Relaxed structures from a DFT study of Ta substituting for Al at the Σ5 (210)[001] symmetric tilt grain boundary in L12 Al3Sc

They can include metastable forms and reference structures, such as a clean host or a free molecule. Learned potentials proposed many of the starting structures, and made any amorphous part.

A periodic cell (Al125Sc42Ta), relaxed in r2SCAN with the first 24 atoms held:
168
Lattice="12.2598 0 0 0 9.1379 0 0 0 26.415" pbc="T T T"
Al 2.043 1.541 0.216
Al 6.13 1.541 0.216
Al 10.217 1.541 0.216
Sc 0 8.482 0.871
Sc 4.087 8.482 0.871
Sc 8.173 8.482 0.871
Al 2.043 4.019 1.262
Al 6.13 4.019 1.262
Al 10.217 4.019 1.262
Al 0 2.273 1.929
Al 4.087 2.273 1.929
Al 8.173 2.273 1.929
Al 0 6.841 24.487
Al 4.087 6.841 24.487
Al 8.173 6.841 24.487
Al 2.043 8.588 25.153
Al 6.13 8.588 25.153
Al 10.217 8.588 25.153
Sc 0 3.913 25.544
Sc 4.087 3.913 25.544
Sc 8.173 3.913 25.544
Al 2.043 6.11 26.199
Al 6.13 6.11 26.199
Al 10.217 6.11 26.199
Al 2.044 6.925 2.256
Al 6.132 6.926 2.256
Al 10.217 6.926 2.256
Al 2.044 0.463 2.861
Al 6.132 0.464 2.862
Al 10.216 0.463 2.863
Sc -0.001 5.03 2.97
Sc 4.088 5.029 2.969
Sc 8.174 5.03 2.974
Al 0.001 7.797 3.83
Al 4.085 7.797 3.831
Al 8.173 7.798 3.83
Al 2.042 3.202 3.883
Al 6.13 3.203 3.883
Al 10.214 3.204 3.883
Sc 4.088 1.389 4.744
Sc 8.173 1.389 4.748
Sc 12.256 1.39 4.745
Al 2.043 5.929 4.813
Al 6.13 5.93 4.815
Al 10.216 5.931 4.815
Al 2.042 8.69 5.649
Al 4.088 4.115 5.7
Al 8.172 4.117 5.712
Al 12.256 4.115 5.702
Al 6.129 8.692 5.656
Al 10.215 8.692 5.657
Al 2.043 2.286 6.598
Al 6.132 2.291 6.605
Al 10.212 2.291 6.606
Sc 4.088 6.857 6.609
Sc 8.173 6.862 6.605
Sc 12.257 6.856 6.609
Al 0.005 0.464 7.505
Al 4.08 0.464 7.503
Al 8.173 0.468 7.512
Al 2.043 5.027 7.565
Al 6.133 5.031 7.561
Al 10.213 5.03 7.562
Sc 0 3.192 8.438
Sc 4.086 3.191 8.435
Al 2.042 7.802 8.389
Al 6.132 7.798 8.404
Al 10.212 7.798 8.406
Sc 8.172 3.194 8.476
Al 2.044 1.386 9.316
Al 6.119 1.392 9.33
Al 10.227 1.392 9.332
Al 0.003 5.91 9.386
Al 4.082 5.911 9.385
Al 8.171 5.931 9.384
Sc 0.012 8.692 10.246
Sc 4.072 8.691 10.242
Al 6.112 4.118 10.346
Al 10.231 4.116 10.347
Sc 8.171 8.715 10.265
Al 2.043 4.085 10.447
Al 2.04 6.801 10.936
Al 6.132 6.803 10.957
Al 10.208 6.799 10.957
Al 8.168 2.334 11.309
Al 0.063 2.364 11.318
Al 4.022 2.362 11.305
Al 6.1 0.622 11.937
Al 10.244 0.624 11.937
Al 2.045 0.725 11.974
Sc 8.169 5.21 12.33
Sc 0.007 5.308 12.352
Sc 4.079 5.315 12.352
Al 6.012 3.083 13.042
Al 10.309 3.082 13.041
Ta 2.053 3.159 13.079
Al 2.042 7.721 13.377
Al 6.158 7.678 13.414
Al 10.182 7.678 13.412
Sc 0.013 0.741 14.082
Sc 4.071 0.735 14.086
Sc 8.171 0.758 14.056
Al 2.043 5.319 14.447
Al 6.144 5.225 14.462
Al 10.2 5.225 14.461
Al 8.171 6.928 15.139
Al 4.096 6.958 15.128
Al 12.247 6.957 15.126
Al 2.042 2.191 15.479
Al 6.128 2.229 15.493
Al 10.217 2.229 15.492
Sc 0.035 4.132 16.073
Sc 4.049 4.131 16.071
Al 2.043 8.711 16.095
Al 6.13 8.713 16.074
Al 10.217 8.713 16.074
Sc 8.173 4.151 16.171
Al 8.172 1.371 17.042
Al 0.002 1.375 17.056
Al 4.083 1.375 17.057
Al 2.043 5.979 17.071
Al 6.121 5.965 17.081
Al 10.226 5.966 17.081
Al 2.042 3.23 17.995
Al 6.118 3.241 18.01
Al 10.227 3.242 18.011
Sc 4.087 7.78 17.97
Sc 8.172 7.778 17.966
Sc 12.258 7.781 17.969
Al 2.042 0.475 18.873
Al 6.126 0.479 18.858
Al 10.219 0.48 18.858
Al 0.008 5.04 18.882
Al 4.075 5.04 18.881
Al 8.172 5.045 18.902
Sc 0.001 2.306 19.823
Sc 4.084 2.305 19.823
Sc 8.173 2.305 19.811
Al 2.042 6.866 19.811
Al 6.124 6.867 19.807
Al 10.219 6.869 19.807
Al 0 8.695 20.715
Al 4.085 8.695 20.716
Al 8.174 8.699 20.712
Al 2.042 4.132 20.756
Al 6.127 4.131 20.759
Al 10.216 4.131 20.759
Al 2.042 1.37 21.607
Al 6.131 1.372 21.606
Al 10.214 1.371 21.605
Sc 0 5.962 21.663
Sc 4.084 5.962 21.662
Sc 8.172 5.965 21.658
Al 2.042 7.777 22.534
Al 6.128 7.777 22.532
Al 10.215 7.778 22.532
Al 4.087 3.236 22.588
Al 8.172 3.234 22.585
Al 12.258 3.236 22.588
Sc -0.001 0.467 23.447
Sc 4.087 0.466 23.447
Sc 8.173 0.463 23.448
Al 2.042 5.036 23.552
Al 6.127 5.035 23.551
Al 10.214 5.036 23.551
Al 2.043 2.364 24.163
Al 6.13 2.364 24.162
Al 10.215 2.365 24.161

A periodic cell (Al125Sc42Ta), relaxed in r2SCAN with the first 24 atoms held:
168
Lattice="12.2598 0 0 0 9.1379 0 0 0 26.415" pbc="T T T"
Al 2.043 1.541 0.216
Al 6.13 1.541 0.216
Al 10.217 1.541 0.216
Sc 0 8.482 0.871
Sc 4.087 8.482 0.871
Sc 8.173 8.482 0.871
Al 2.043 4.019 1.262
Al 6.13 4.019 1.262
Al 10.217 4.019 1.262
Al 0 2.273 1.929
Al 4.087 2.273 1.929
Al 8.173 2.273 1.929
Al 0 6.841 24.487
Al 4.087 6.841 24.487
Al 8.173 6.841 24.487
Al 2.043 8.588 25.153
Al 6.13 8.588 25.153
Al 10.217 8.588 25.153
Sc 0 3.913 25.544
Sc 4.087 3.913 25.544
Sc 8.173 3.913 25.544
Al 2.043 6.11 26.199
Al 6.13 6.11 26.199
Al 10.217 6.11 26.199
Al 2.044 6.939 2.249
Al 6.131 6.941 2.252
Al 10.217 6.941 2.252
Al 2.043 0.476 2.859
Al 6.131 0.48 2.858
Al 10.214 0.48 2.858
Sc 4.089 5.047 2.962
Sc 8.173 5.046 2.96
Sc 12.256 5.047 2.962
Al -0.001 7.82 3.823
Al 4.086 7.82 3.823
Al 8.172 7.818 3.825
Al 2.041 3.229 3.881
Al 6.13 3.229 3.883
Al 10.211 3.227 3.882
Sc 4.084 1.419 4.738
Sc 8.17 1.416 4.747
Sc 12.258 1.419 4.737
Al 2.042 5.959 4.804
Al 6.13 5.957 4.808
Al 10.212 5.958 4.808
Al 2.042 8.726 5.633
Al 6.127 8.724 5.644
Al 10.215 8.725 5.645
Al 4.085 4.151 5.702
Al 8.17 4.15 5.702
Al 12.257 4.151 5.701
Al 2.042 2.327 6.608
Al 6.126 2.333 6.603
Al 10.215 2.332 6.602
Sc 4.084 6.904 6.598
Sc 8.171 6.9 6.593
Sc 12.258 6.904 6.598
Al 0.009 0.524 7.485
Al 4.073 0.524 7.485
Al 8.17 0.508 7.499
Al 2.042 5.078 7.545
Al 6.128 5.07 7.557
Al 10.215 5.07 7.557
Al 2.041 7.843 8.377
Al 6.138 7.828 8.379
Al 10.204 7.828 8.378
Sc 8.171 3.234 8.461
Sc 0.004 3.253 8.45
Sc 4.077 3.252 8.453
Al 6.133 1.446 9.331
Al 10.209 1.447 9.332
Al 2.04 1.433 9.383
Al 0.017 5.977 9.379
Al 4.064 5.978 9.38
Al 8.17 5.955 9.374
Sc 4.119 8.747 10.18
Sc 8.17 8.729 10.234
Sc 12.22 8.747 10.181
Al 2.039 4.223 10.348
Al 6.111 4.134 10.358
Al 10.229 4.135 10.357
Al 6.129 6.816 10.937
Al 10.208 6.813 10.936
Al 2.04 6.966 10.992
Al 0.033 2.307 11.3
Al 4.045 2.307 11.303
Al 8.169 2.337 11.285
Al 6.114 0.574 11.947
Al 10.225 0.577 11.948
Ta 2.04 0.478 11.991
Sc 8.171 5.248 12.337
Sc 4.092 5.314 12.347
Sc 12.251 5.312 12.345
Al 2.035 3.03 12.91
Al 6.099 3.047 12.982
Al 10.236 3.048 12.98
Al 6.159 7.577 13.422
Al 10.185 7.578 13.421
Al 2.044 7.513 13.544
Sc 4.111 0.563 14.097
Sc 8.17 0.643 14.072
Sc 12.236 0.565 14.094
Al 2.044 5.062 14.475
Al 6.139 5.105 14.486
Al 10.209 5.105 14.485
Al 8.172 6.839 15.147
Al 4.098 6.805 15.17
Al 12.247 6.805 15.167
Al 2.045 2.162 15.394
Al 6.13 2.183 15.456
Al 10.217 2.183 15.454
Al 2.044 8.624 16.107
Al 6.141 8.646 16.083
Al 10.208 8.646 16.081
Sc 4.09 4.064 16.19
Sc 8.173 4.083 16.197
Sc 12.256 4.063 16.188
Al 0.008 1.303 17.025
Al 4.079 1.303 17.026
Al 8.173 1.313 17.039
Al 2.044 5.887 17.104
Al 6.131 5.904 17.105
Al 10.217 5.903 17.105
Al 2.043 3.171 18.015
Al 6.131 3.175 18.023
Al 10.216 3.174 18.023
Sc 4.089 7.717 17.968
Sc 8.173 7.718 17.966
Sc 12.256 7.717 17.966
Al 2.043 0.411 18.869
Al 6.131 0.425 18.859
Al 10.215 0.425 18.858
Al 0.004 4.99 18.922
Al 4.08 4.991 18.923
Al 8.172 4.997 18.924
Sc 0.001 2.253 19.813
Sc 4.085 2.253 19.813
Sc 8.173 2.261 19.818
Al 2.042 6.818 19.821
Al 6.128 6.827 19.819
Al 10.217 6.826 19.819
Al -0.001 8.654 20.711
Al 4.086 8.654 20.711
Al 8.173 8.66 20.712
Al 2.042 4.09 20.765
Al 6.127 4.091 20.772
Al 10.217 4.09 20.772
Al 2.043 1.337 21.604
Al 6.129 1.338 21.604
Al 10.216 1.337 21.604
Sc 4.086 5.932 21.677
Sc 8.172 5.935 21.674
Sc 12.257 5.933 21.677
Al 2.041 7.75 22.535
Al 6.128 7.752 22.537
Al 10.214 7.752 22.538
Al 0.001 3.207 22.588
Al 4.084 3.207 22.588
Al 8.173 3.209 22.591
Sc 0 0.444 23.435
Sc 4.085 0.444 23.436
Sc 8.173 0.445 23.439
Al 2.04 5.014 23.557
Al 6.127 5.016 23.558
Al 10.213 5.017 23.558
Al 2.043 2.343 24.162
Al 6.129 2.344 24.162
Al 10.217 2.344 24.162

A slab (Al125Sc42Ta), relaxed in r2SCAN with the first 24 atoms held:
168
Lattice="12.2598 0 0 0 9.1379 0 0 0 38.92" pbc="T T F"
Al 0.001 6.84 17.536
Al 4.088 6.84 17.536
Al 8.174 6.84 17.536
Al 2.044 8.568 18.208
Al 6.131 8.568 18.208
Al 10.217 8.568 18.208
Sc 0.001 3.914 18.576
Sc 4.088 3.914 18.576
Sc 8.174 3.914 18.576
Al 2.044 6.105 19.265
Al 6.131 6.105 19.265
Al 10.217 6.105 19.265
Al 2.044 1.536 19.653
Al 6.131 1.536 19.653
Al 10.217 1.536 19.653
Sc 0.001 8.483 20.342
Sc 4.088 8.483 20.342
Sc 8.174 8.483 20.342
Al 2.044 3.999 20.71
Al 6.131 3.999 20.71
Al 10.217 3.999 20.71
Al 0.001 2.271 21.382
Al 4.088 2.271 21.382
Al 8.174 2.271 21.382
Al 2.038 7.721 6.491
Al 6.124 7.721 6.491
Al 10.211 7.721 6.491
Sc 4.082 0.465 7.272
Sc 8.169 0.465 7.272
Sc 12.256 0.465 7.272
Al 2.037 5.134 7.479
Al 6.124 5.134 7.479
Al 10.21 5.134 7.478
Al 4.082 6.812 8.111
Al 8.169 6.812 8.111
Al 12.255 6.812 8.111
Al 2.041 2.311 8.267
Al 6.127 2.311 8.267
Al 10.214 2.311 8.267
Al 2.04 8.659 9.119
Al 6.126 8.659 9.119
Al 10.213 8.659 9.119
Sc 4.083 4.131 9.238
Sc 8.169 4.131 9.238
Sc 12.256 4.131 9.238
Al 4.083 1.379 10.036
Al 8.17 1.379 10.036
Al 12.256 1.379 10.036
Al 2.039 5.967 10.127
Al 6.126 5.967 10.127
Al 10.212 5.967 10.127
Al 2.04 3.2 11.014
Al 6.127 3.2 11.014
Al 10.213 3.2 11.014
Sc 4.083 7.79 11.018
Sc 8.169 7.79 11.018
Sc 12.256 7.79 11.018
Al 2.041 0.478 11.905
Al 6.127 0.478 11.905
Al 10.214 0.478 11.905
Al 4.083 5.047 11.951
Al 8.17 5.047 11.951
Al 12.256 5.047 11.952
Sc 4.084 2.3 12.838
Sc 8.17 2.3 12.838
Sc 12.257 2.3 12.838
Al 2.041 6.867 12.859
Al 6.127 6.867 12.858
Al 10.214 6.867 12.859
Al 2.041 4.129 13.798
Al 6.128 4.129 13.799
Al 10.214 4.129 13.798
Al 4.083 8.696 13.765
Al 8.17 8.696 13.765
Al 12.257 8.696 13.765
Al 2.04 1.37 14.644
Al 6.127 1.37 14.644
Al 10.213 1.37 14.644
Sc 4.084 5.965 14.72
Sc 8.171 5.965 14.72
Sc 12.258 5.965 14.721
Al -0.001 3.232 15.618
Al 4.086 3.232 15.618
Al 8.172 3.232 15.618
Al 2.041 7.781 15.586
Al 6.127 7.781 15.586
Al 10.214 7.781 15.586
Sc 0 0.467 16.506
Sc 4.086 0.467 16.507
Sc 8.173 0.467 16.506
Al 2.043 5.037 16.596
Al 6.129 5.038 16.596
Al 10.215 5.037 16.596
Al 2.044 2.37 17.192
Al 6.13 2.37 17.192
Al 10.216 2.37 17.192
Al 2.042 6.941 21.725
Al 6.13 6.94 21.726
Al 10.218 6.94 21.725
Al 2.043 0.47 22.321
Al 6.129 0.469 22.326
Al 10.216 0.47 22.321
Sc 0 5.038 22.414
Sc 4.088 5.039 22.41
Sc 8.173 5.038 22.41
Al 2.043 3.214 23.333
Al 6.128 3.212 23.334
Al 10.214 3.213 23.334
Al -0.001 7.804 23.295
Al 4.085 7.803 23.299
Al 8.174 7.803 23.299
Sc 4.08 1.396 24.205
Sc 8.178 1.396 24.205
Sc 12.258 1.396 24.195
Al 2.042 5.941 24.272
Al 6.129 5.941 24.274
Al 10.216 5.94 24.272
Al 2.039 8.695 25.116
Al 6.129 8.699 25.124
Al 10.217 8.694 25.116
Al -0.001 4.128 25.152
Al 4.086 4.129 25.151
Al 8.172 4.128 25.151
Al 2.042 2.29 26.073
Al 6.128 2.3 26.055
Al 10.215 2.291 26.072
Sc -0.001 6.877 26.072
Sc 4.081 6.869 26.076
Sc 8.177 6.868 26.077
Al 4.084 0.474 26.97
Al 8.171 0.474 26.97
Al 12.258 0.478 26.968
Al 6.13 5.041 26.999
Al 10.212 5.05 27.023
Al 2.046 5.05 27.024
Sc 4.097 3.213 27.891
Sc 8.16 3.213 27.891
Sc 12.258 3.229 27.874
Al 2.047 7.783 27.905
Al 6.129 7.761 27.901
Al 10.21 7.782 27.905
Al 6.128 1.387 28.794
Al 1.997 1.432 28.857
Al 10.259 1.431 28.856
Al 4.09 5.935 28.873
Al 8.166 5.934 28.873
Al 12.258 5.945 28.866
Sc 4.086 8.693 29.681
Sc 8.17 8.693 29.682
Sc 12.257 8.654 29.718
Al 2.011 4.073 29.797
Al 6.128 4.066 29.796
Al 10.246 4.073 29.798
Al 2.086 6.847 30.647
Al 10.169 6.846 30.647
Al 6.129 6.869 30.629
Al 4.09 2.245 30.76
Al 8.164 2.245 30.763
Ta 12.258 2.277 30.82
Al 2.017 0.564 31.434
Al 10.24 0.566 31.434
Al 6.127 0.572 31.46
Sc 4.131 5.031 31.641
Sc 8.121 5.032 31.643
Sc 12.258 5.086 31.68
Al 10.199 3.159 32.349
Al 6.124 3.105 32.418
Al 2.054 3.158 32.351

A slab (Al125Sc42Ta), relaxed in r2SCAN with the first 24 atoms held:
168
Lattice="12.2598 0 0 0 9.1379 0 0 0 38.92" pbc="T T F"
Al 0.001 6.84 17.536
Al 4.088 6.84 17.536
Al 8.174 6.84 17.536
Al 2.044 8.568 18.208
Al 6.131 8.568 18.208
Al 10.217 8.568 18.208
Sc 0.001 3.914 18.576
Sc 4.088 3.914 18.576
Sc 8.174 3.914 18.576
Al 2.044 6.105 19.265
Al 6.131 6.105 19.265
Al 10.217 6.105 19.265
Al 2.044 1.536 19.653
Al 6.131 1.536 19.653
Al 10.217 1.536 19.653
Sc 0.001 8.483 20.342
Sc 4.088 8.483 20.342
Sc 8.174 8.483 20.342
Al 2.044 3.999 20.71
Al 6.131 3.999 20.71
Al 10.217 3.999 20.71
Al 0.001 2.271 21.382
Al 4.088 2.271 21.382
Al 8.174 2.271 21.382
Al 2.038 7.722 6.491
Al 6.124 7.722 6.491
Al 10.211 7.722 6.491
Sc 4.083 0.466 7.273
Sc 8.169 0.466 7.273
Sc 12.256 0.466 7.273
Al 2.037 5.135 7.479
Al 6.124 5.135 7.479
Al 10.21 5.135 7.479
Al 4.082 6.813 8.111
Al 8.169 6.813 8.111
Al 12.256 6.813 8.111
Al 2.041 2.312 8.267
Al 6.128 2.312 8.267
Al 10.214 2.312 8.267
Al 2.04 8.66 9.119
Al 6.126 8.66 9.119
Al 10.213 8.66 9.119
Sc 4.083 4.132 9.238
Sc 8.17 4.132 9.238
Sc 12.256 4.132 9.238
Al 4.083 1.38 10.037
Al 8.17 1.38 10.037
Al 12.256 1.38 10.037
Al 2.039 5.967 10.127
Al 6.126 5.968 10.127
Al 10.213 5.968 10.127
Al 2.04 3.201 11.014
Al 6.127 3.201 11.014
Al 10.214 3.201 11.014
Sc 4.083 7.791 11.018
Sc 8.17 7.791 11.018
Sc 12.256 7.791 11.018
Al 2.041 0.479 11.906
Al 6.127 0.478 11.906
Al 10.214 0.479 11.906
Al 4.083 5.048 11.952
Al 8.17 5.048 11.952
Al 12.256 5.048 11.952
Sc 4.084 2.301 12.838
Sc 8.171 2.301 12.838
Sc 12.257 2.301 12.838
Al 2.041 6.868 12.859
Al 6.128 6.868 12.858
Al 10.214 6.868 12.859
Al 2.041 4.13 13.799
Al 6.128 4.13 13.799
Al 10.215 4.13 13.799
Al 4.084 8.697 13.766
Al 8.17 8.697 13.766
Al 12.257 8.697 13.766
Al 2.04 1.371 14.645
Al 6.127 1.371 14.644
Al 10.213 1.371 14.644
Sc 4.084 5.965 14.721
Sc 8.171 5.966 14.72
Sc 12.258 5.965 14.721
Al -0.001 3.233 15.618
Al 4.086 3.232 15.618
Al 8.172 3.233 15.618
Al 2.041 7.782 15.587
Al 6.127 7.782 15.586
Al 10.214 7.782 15.586
Sc 0 0.468 16.507
Sc 4.087 0.468 16.507
Sc 8.173 0.468 16.507
Al 2.043 5.038 16.597
Al 6.13 5.038 16.596
Al 10.215 5.038 16.596
Al 2.044 2.371 17.192
Al 6.13 2.37 17.192
Al 10.217 2.37 17.192
Al 2.043 6.938 21.726
Al 6.129 6.938 21.727
Al 10.217 6.939 21.727
Al 2.043 0.468 22.317
Al 6.13 0.468 22.321
Al 10.216 0.469 22.32
Sc 0.002 5.036 22.418
Sc 4.085 5.036 22.419
Sc 8.173 5.034 22.411
Al 2.042 3.207 23.326
Al 6.126 3.212 23.334
Al 10.217 3.213 23.334
Al 4.088 7.803 23.295
Al 8.173 7.802 23.299
Al 12.257 7.803 23.296
Sc 0.001 1.397 24.198
Sc 4.083 1.397 24.198
Sc 8.172 1.398 24.196
Al 2.042 5.938 24.284
Al 6.13 5.941 24.275
Al 10.214 5.941 24.275
Al 2.042 8.691 25.111
Al 6.13 8.7 25.118
Al 10.215 8.701 25.118
Al 0.009 4.131 25.161
Al 4.073 4.131 25.161
Al 8.172 4.13 25.154
Al 2.042 2.294 26.062
Al 6.135 2.293 26.053
Al 10.209 2.293 26.053
Sc 0 6.874 26.073
Sc 4.084 6.873 26.073
Sc 8.172 6.872 26.083
Al 0.003 0.471 26.966
Al 4.08 0.471 26.965
Al 8.171 0.475 26.968
Al 6.131 5.059 27.019
Al 10.214 5.058 27.018
Al 2.041 5.038 27.128
Sc 4.121 3.201 27.886
Sc 8.171 3.224 27.898
Sc 12.222 3.201 27.887
Al 2.042 7.769 27.898
Al 6.121 7.762 27.905
Al 10.222 7.761 27.906
Al 2.041 1.442 28.819
Al 6.139 1.387 28.791
Al 10.203 1.386 28.792
Al 0.032 5.907 28.905
Al 4.051 5.908 28.906
Al 8.171 5.95 28.879
Sc 0.008 8.697 29.681
Sc 4.074 8.7 29.68
Sc 8.171 8.694 29.682
Al 6.136 4.08 29.802
Al 10.205 4.083 29.801
Ta 2.04 4.066 29.872
Al 2.043 6.785 30.529
Al 6.116 6.886 30.633
Al 10.226 6.886 30.634
Al 8.171 2.24 30.81
Al 4.085 2.278 30.769
Al 12.256 2.276 30.77
Al 6.112 0.586 31.435
Al 10.226 0.585 31.435
Al 2.04 0.593 31.472
Sc 8.172 5.036 31.645
Sc 4.123 5.038 31.701
Sc 12.217 5.039 31.7
Al 6.143 3.133 32.436
Al 10.2 3.132 32.436
Al 2.037 3.049 32.458
